Relaxed crystal structures

Ho3AuO6 (P-1), relaxed in r2SCAN:
{"group": "P-1", "cell": {"a": 3.548, "b": 5.504, "c": 6.99, "alpha": 89.81, "beta": 77.26, "gamma": 88.72}, "sites": [["Ho", "1a", 0, 0, 0], ["Ho", "2i", 0.3885, 0.5307, 0.2634], ["Au", "1b", 0, 0, 0.5], ["O", "2i", 0.1281, 0.2013, 0.7132], ["O", "2i", 0.1647, 0.6842, 0.6073], ["O", "2i", 0.4773, 0.2564, 0.0292]]}

Ho4Sc2O9 (C2/m), relaxed in r2SCAN:
{"group": "C2/m", "cell": {"a": 13.718, "b": 3.374, "c": 8.403, "beta": 102.14}, "sites": [["Ho", "4i", 0.6344, 0, 0.4876], ["Ho", "4i", 0.6858, 0, 0.1313], ["Sc", "4i", 0.9698, 0, 0.1843], ["O", "4i", 0.1207, 0, 0.2749], ["O", "4i", 0.8297, 0, 0.0435], ["O", "4i", 0.7869, 0, 0.3798], ["O", "4i", 0.467, 0, 0.3309], ["O", "2b", 0, 0.5, 0]]}

Ho2Lu4O9 (Cm), relaxed in r2SCAN:
{"group": "Cm", "cell": {"a": 13.845, "b": 3.414, "c": 8.477, "beta": 100.52}, "sites": [["Ho", "2a", 0.635, 0, 0.488], ["Ho", "2a", 0.6908, 0, 0.1362], ["Lu", "2a", 0.3647, 0, 0.514], ["Lu", "2a", 0.3088, 0, 0.8621], ["Lu", "2a", 0.9669, 0, 0.186], ["Lu", "2a", 0.0305, 0, 0.8162], ["O", "2a", 0.1261, 0, 0.28], ["O", "2a", 0.8721, 0, 0.7193], ["O", "2a", 0.8259, 0, 0.0306], ["O", "2a", 0.1741, 0, 0.9646], ["O", "2a", 0.7928, 0, 0.3784], ["O", "2a", 0.2094, 0, 0.6222], ["O", "2a", 0.4684, 0, 0.3426], ["O", "2a", 0.5293, 0, 0.6587], ["O", "2a", 0.4995, 0, 0.0002]]}

Ho2MgO4 (C2/m), relaxed in r2SCAN:
{"group": "C2/m", "cell": {"a": 13.21, "b": 3.433, "c": 8.567, "beta": 103.79}, "sites": [["Ho", "4i", 0.6309, 0, 0.4754], ["Ho", "4i", 0.6907, 0, 0.1343], ["Mg", "4i", 0.9544, 0, 0.2313], ["O", "4i", 0.111, 0, 0.255], ["O", "4i", 0.8373, 0, 0.0432], ["O", "4i", 0.7893, 0, 0.3835], ["O", "4i", 0.4617, 0, 0.3401]]}

Ho4In2O9 (C2/m), relaxed in r2SCAN:
{"group": "C2/m", "cell": {"a": 13.795, "b": 3.423, "c": 8.494, "beta": 102.23}, "sites": [["Ho", "4i", 0.6351, 0, 0.4897], ["Ho", "4i", 0.6874, 0, 0.1343], ["In", "4i", 0.9698, 0, 0.1817], ["O", "4i", 0.1243, 0, 0.2761], ["O", "4i", 0.8275, 0, 0.0406], ["O", "4i", 0.7872, 0, 0.3807], ["O", "4i", 0.4675, 0, 0.3367], ["O", "2b", 0, 0.5, 0]]}

Tl2Ho4O9 (C2/m), relaxed in r2SCAN:
{"group": "C2/m", "cell": {"a": 13.793, "b": 3.503, "c": 8.626, "beta": 102.05}, "sites": [["Ho", "4i", 0.6367, 0, 0.4911], ["Ho", "4i", 0.6872, 0, 0.1359], ["Tl", "4i", 0.9686, 0, 0.1831], ["O", "4i", 0.1293, 0, 0.2799], ["O", "4i", 0.8238, 0, 0.0334], ["O", "4i", 0.7884, 0, 0.3806], ["O", "4i", 0.4703, 0, 0.3458], ["O", "2b", 0, 0.5, 0]]}

HoScO3 (Cm), relaxed in r2SCAN:
{"group": "Cm", "cell": {"a": 13.683, "b": 3.317, "c": 8.282, "beta": 101.81}, "sites": [["Ho", "2a", 0.6344, 0, 0.488], ["Ho", "2a", 0.6882, 0, 0.1282], ["Ho", "2a", 0.3661, 0, 0.5165], ["Sc", "2a", 0.3085, 0, 0.8639], ["Sc", "2a", 0.9688, 0, 0.1796], ["Sc", "2a", 0.0283, 0, 0.8197], ["O", "2a", 0.1208, 0, 0.2755], ["O", "2a", 0.8768, 0, 0.7302], ["O", "2a", 0.8297, 0, 0.0274], ["O", "2a", 0.174, 0, 0.9492], ["O", "2a", 0.7873, 0, 0.3776], ["O", "2a", 0.2157, 0, 0.628], ["O", "2a", 0.4658, 0, 0.3288], ["O", "2a", 0.5315, 0, 0.6677], ["O", "2a", 0.5046, 0, 0.0008]]}

Ba3Ho4O9 (R3), relaxed in r2SCAN:
{"group": "R3", "cell": {"a": 6.068, "c": 25.244}, "sites": [["Ba", "3a", 0, 0, 0.082], ["Ba", "3a", 0, 0, 0.9189], ["Ba", "3a", 0, 0, 0.5058], ["Ho", "3a", 0, 0, 0.2179], ["Ho", "3a", 0, 0, 0.343], ["Ho", "3a", 0, 0, 0.6562], ["Ho", "3a", 0, 0, 0.7814], ["O", "9b", 0.2315, 0.3192, 0.2769], ["O", "9b", 0.102, 0.3514, 0.3865], ["O", "9b", 0.3356, 0.1133, 0.1669]]}

Sr3Ho4O9 (R3), relaxed in r2SCAN:
{"group": "R3", "cell": {"a": 5.925, "c": 25.083}, "sites": [["Sr", "3a", 0, 0, 0.084], ["Sr", "3a", 0, 0, 0.9127], ["Sr", "3a", 0, 0, 0.5174], ["Ho", "3a", 0, 0, 0.2149], ["Ho", "3a", 0, 0, 0.3411], ["Ho", "3a", 0, 0, 0.6538], ["Ho", "3a", 0, 0, 0.779], ["O", "9b", 0.2564, 0.3214, 0.2726], ["O", "9b", 0.0687, 0.3564, 0.3815], ["O", "9b", 0.3395, 0.0797, 0.165]]}
